Relaxed structures from a DFT study of NH adsorbed on bare TiN(100)

They can include metastable forms and reference structures, such as a clean host or a free molecule. Learned potentials proposed many of the starting structures, and made any amorphous part.

A slab (HN53Ti52), relaxed in rev-vdW-DF2 with the first 52 atoms held:
106
Lattice="10.7851 0 0 0 10.7851 0 0 0 23.0322" pbc="T T F"
N 0 0 5.007
Ti 2.074 0.415 5.007
N 4.148 0.829 5.007
Ti 6.222 1.245 5.007
N 8.297 1.659 5.007
Ti 10.37 2.074 5.007
N 1.659 2.489 5.007
Ti 3.733 2.904 5.007
N 5.807 3.319 5.007
Ti 7.881 3.733 5.007
N 9.955 4.148 5.007
Ti 1.245 4.563 5.007
N 3.319 4.978 5.007
Ti 5.393 5.393 5.007
N 7.466 5.807 5.007
Ti 9.54 6.222 5.007
N 0.829 6.637 5.007
Ti 2.904 7.052 5.007
N 4.978 7.466 5.007
Ti 7.052 7.881 5.007
N 9.126 8.297 5.007
Ti 0.415 8.711 5.007
N 2.489 9.126 5.007
Ti 4.563 9.54 5.007
N 6.637 9.955 5.007
Ti 8.711 10.37 5.007
Ti 0 0 7.122
N 2.074 0.415 7.122
Ti 4.148 0.829 7.122
N 6.222 1.245 7.122
Ti 8.297 1.659 7.122
N 10.37 2.074 7.122
Ti 1.659 2.489 7.122
N 3.733 2.904 7.122
Ti 5.807 3.319 7.122
N 7.881 3.733 7.122
Ti 9.955 4.148 7.122
N 1.245 4.563 7.122
Ti 3.319 4.978 7.122
N 5.393 5.393 7.122
Ti 7.466 5.807 7.122
N 9.54 6.222 7.122
Ti 0.829 6.637 7.122
N 2.904 7.052 7.122
Ti 4.978 7.466 7.122
N 7.052 7.881 7.122
Ti 9.126 8.297 7.122
N 0.415 8.711 7.122
Ti 2.489 9.126 7.122
N 4.563 9.54 7.122
Ti 6.637 9.955 7.122
N 8.711 10.37 7.122
N 0 0 9.248
Ti 2.03 0.407 9.232
Ti 6.23 1.245 9.228
Ti 10.378 2.03 9.232
Ti 3.736 2.903 9.233
Ti 7.882 3.736 9.233
Ti 1.245 4.555 9.228
Ti 5.392 5.392 9.233
Ti 9.54 6.23 9.228
Ti 2.903 7.049 9.233
Ti 7.049 7.882 9.233
Ti 0.407 8.755 9.232
Ti 4.555 9.54 9.228
Ti 8.755 10.378 9.232
N 4.141 0.827 9.258
N 8.299 1.659 9.256
N 1.659 2.486 9.256
N 5.809 3.317 9.252
N 9.957 4.141 9.258
N 3.317 4.976 9.252
N 7.468 5.809 9.252
N 0.827 6.644 9.258
N 4.976 7.468 9.252
N 9.126 8.299 9.256
N 2.486 9.126 9.256
N 6.644 9.957 9.258
Ti 4.158 0.829 11.243
Ti 8.304 1.655 11.248
Ti 1.655 2.481 11.248
Ti 5.809 3.315 11.245
Ti 9.956 4.157 11.243
Ti 3.315 4.976 11.245
Ti 7.47 5.809 11.245
Ti 0.83 6.627 11.243
Ti 4.976 7.47 11.245
Ti 9.13 8.304 11.248
Ti 2.481 9.13 11.248
Ti 6.628 9.956 11.243
N 2.095 0.42 11.351
N 6.227 1.243 11.393
N 10.365 2.095 11.351
N 3.735 2.9 11.393
N 7.885 3.735 11.393
N 1.243 4.558 11.393
N 5.392 5.392 11.396
N 9.542 6.227 11.393
N 2.9 7.05 11.393
N 7.05 7.885 11.393
N 0.42 8.69 11.351
N 4.558 9.542 11.393
N 8.69 10.365 11.351
Ti 0 0 11.841
N 0 0 13.56
H 10.783 0 14.581

A slab (HN53Ti52), relaxed in vdW-DF2 with the first 52 atoms held:
106
Lattice="11.0371 0 0 0 11.0371 0 0 0 23.5704" pbc="T T F"
N 0 0 5.124
Ti 2.122 0.424 5.124
N 4.245 0.849 5.124
Ti 6.367 1.274 5.124
N 8.491 1.698 5.124
Ti 10.613 2.122 5.124
N 1.698 2.547 5.124
Ti 3.821 2.972 5.124
N 5.943 3.396 5.124
Ti 8.065 3.821 5.124
N 10.188 4.245 5.124
Ti 1.274 4.67 5.124
N 3.396 5.094 5.124
Ti 5.519 5.519 5.124
N 7.641 5.943 5.124
Ti 9.763 6.367 5.124
N 0.849 6.792 5.124
Ti 2.972 7.217 5.124
N 5.094 7.641 5.124
Ti 7.217 8.065 5.124
N 9.339 8.491 5.124
Ti 0.424 8.915 5.124
N 2.547 9.339 5.124
Ti 4.67 9.763 5.124
N 6.792 10.188 5.124
Ti 8.915 10.613 5.124
Ti 0 0 7.288
N 2.122 0.424 7.288
Ti 4.245 0.849 7.288
N 6.367 1.274 7.288
Ti 8.491 1.698 7.288
N 10.613 2.122 7.288
Ti 1.698 2.547 7.288
N 3.821 2.972 7.288
Ti 5.943 3.396 7.288
N 8.065 3.821 7.288
Ti 10.188 4.245 7.288
N 1.274 4.67 7.288
Ti 3.396 5.094 7.288
N 5.519 5.519 7.288
Ti 7.641 5.943 7.288
N 9.763 6.367 7.288
Ti 0.849 6.792 7.288
N 2.972 7.217 7.288
Ti 5.094 7.641 7.288
N 7.217 8.065 7.288
Ti 9.339 8.491 7.288
N 0.424 8.915 7.288
Ti 2.547 9.339 7.288
N 4.67 9.763 7.288
Ti 6.792 10.188 7.288
N 8.915 10.613 7.288
N 0 0 9.439
Ti 6.379 1.273 9.445
Ti 1.273 4.658 9.445
Ti 9.764 6.379 9.445
Ti 4.658 9.764 9.445
Ti 2.065 0.415 9.459
N 4.238 0.847 9.488
N 8.493 1.698 9.482
Ti 10.622 2.065 9.459
N 1.698 2.544 9.482
Ti 3.824 2.97 9.452
N 5.946 3.393 9.48
Ti 8.067 3.824 9.452
N 10.191 4.238 9.488
N 3.393 5.091 9.48
Ti 5.519 5.519 9.451
N 7.644 5.946 9.48
N 0.847 6.799 9.488
Ti 2.97 7.213 9.452
N 5.091 7.644 9.48
Ti 7.213 8.067 9.452
N 9.339 8.493 9.482
Ti 0.415 8.972 9.459
N 2.544 9.339 9.482
N 6.799 10.191 9.488
Ti 8.972 10.622 9.459
Ti 4.256 0.85 11.513
Ti 8.502 1.69 11.516
Ti 1.691 2.535 11.516
Ti 5.946 3.393 11.515
Ti 10.187 4.256 11.513
Ti 3.393 5.091 11.515
Ti 7.645 5.946 11.515
Ti 0.85 6.781 11.513
Ti 5.091 7.645 11.515
Ti 9.347 8.502 11.516
Ti 2.535 9.347 11.516
Ti 6.781 10.187 11.513
N 2.139 0.428 11.616
N 6.371 1.272 11.649
N 10.609 2.139 11.616
N 3.823 2.967 11.648
N 8.07 3.823 11.648
N 1.272 4.666 11.649
N 5.519 5.519 11.65
N 9.765 6.371 11.649
N 2.967 7.214 11.648
N 7.214 8.07 11.648
N 0.428 8.898 11.616
N 4.666 9.765 11.649
N 8.898 10.609 11.616
Ti 0 0 12.191
N 0 0 13.925
H 11.036 0 14.94

A slab (HN53Ti52), relaxed in RPBE with the first 52 atoms held:
106
Lattice="10.896 0 0 0 10.896 0 0 0 23.2691" pbc="T T F"
N 0 0 5.058
Ti 2.095 0.419 5.058
N 4.191 0.838 5.058
Ti 6.286 1.258 5.058
N 8.382 1.676 5.058
Ti 10.477 2.095 5.058
N 1.676 2.514 5.058
Ti 3.772 2.934 5.058
N 5.867 3.353 5.058
Ti 7.962 3.772 5.058
N 10.057 4.191 5.058
Ti 1.258 4.61 5.058
N 3.353 5.029 5.058
Ti 5.448 5.448 5.058
N 7.543 5.867 5.058
Ti 9.639 6.286 5.058
N 0.838 6.706 5.058
Ti 2.934 7.124 5.058
N 5.029 7.543 5.058
Ti 7.124 7.962 5.058
N 9.22 8.382 5.058
Ti 0.419 8.801 5.058
N 2.514 9.22 5.058
Ti 4.61 9.639 5.058
N 6.706 10.057 5.058
Ti 8.801 10.477 5.058
Ti 0 0 7.195
N 2.095 0.419 7.195
Ti 4.191 0.838 7.195
N 6.286 1.258 7.195
Ti 8.382 1.676 7.195
N 10.477 2.095 7.195
Ti 1.676 2.514 7.195
N 3.772 2.934 7.195
Ti 5.867 3.353 7.195
N 7.962 3.772 7.195
Ti 10.057 4.191 7.195
N 1.258 4.61 7.195
Ti 3.353 5.029 7.195
N 5.448 5.448 7.195
Ti 7.543 5.867 7.195
N 9.639 6.286 7.195
Ti 0.838 6.706 7.195
N 2.934 7.124 7.195
Ti 5.029 7.543 7.195
N 7.124 7.962 7.195
Ti 9.22 8.382 7.195
N 0.419 8.801 7.195
Ti 2.514 9.22 7.195
N 4.61 9.639 7.195
Ti 6.706 10.057 7.195
N 8.801 10.477 7.195
N 0 0 9.333
Ti 2.046 0.411 9.334
Ti 6.296 1.258 9.327
N 8.385 1.675 9.35
Ti 10.485 2.046 9.334
N 1.675 2.51 9.35
Ti 3.775 2.932 9.332
N 5.869 3.35 9.344
Ti 7.964 3.775 9.333
Ti 1.258 4.6 9.327
N 3.35 5.027 9.344
Ti 5.448 5.448 9.332
N 7.545 5.869 9.344
Ti 9.638 6.296 9.327
Ti 2.932 7.121 9.333
N 5.027 7.545 9.344
Ti 7.121 7.963 9.333
N 9.22 8.385 9.35
Ti 0.411 8.85 9.334
N 2.51 9.22 9.35
Ti 4.6 9.638 9.327
Ti 8.85 10.485 9.334
N 4.183 0.836 9.352
N 10.06 4.183 9.352
N 0.836 6.713 9.352
N 6.713 10.06 9.352
Ti 4.202 0.838 11.35
Ti 8.388 1.672 11.357
Ti 1.672 2.507 11.356
Ti 5.868 3.349 11.352
Ti 10.058 4.202 11.35
Ti 3.349 5.028 11.352
Ti 7.547 5.868 11.352
Ti 0.838 6.694 11.35
Ti 5.028 7.547 11.352
Ti 9.224 8.389 11.357
Ti 2.507 9.224 11.357
Ti 6.694 10.058 11.35
N 2.118 0.424 11.478
N 6.29 1.256 11.518
N 10.472 2.117 11.478
N 3.775 2.93 11.518
N 7.966 3.775 11.518
N 1.256 4.606 11.518
N 5.448 5.448 11.521
N 9.64 6.29 11.518
N 2.93 7.121 11.518
N 7.121 7.966 11.518
N 0.424 8.778 11.478
N 4.606 9.64 11.519
N 8.778 10.472 11.478
Ti 0 0 12.006
N 0 0 13.728
H 10.894 0 14.748
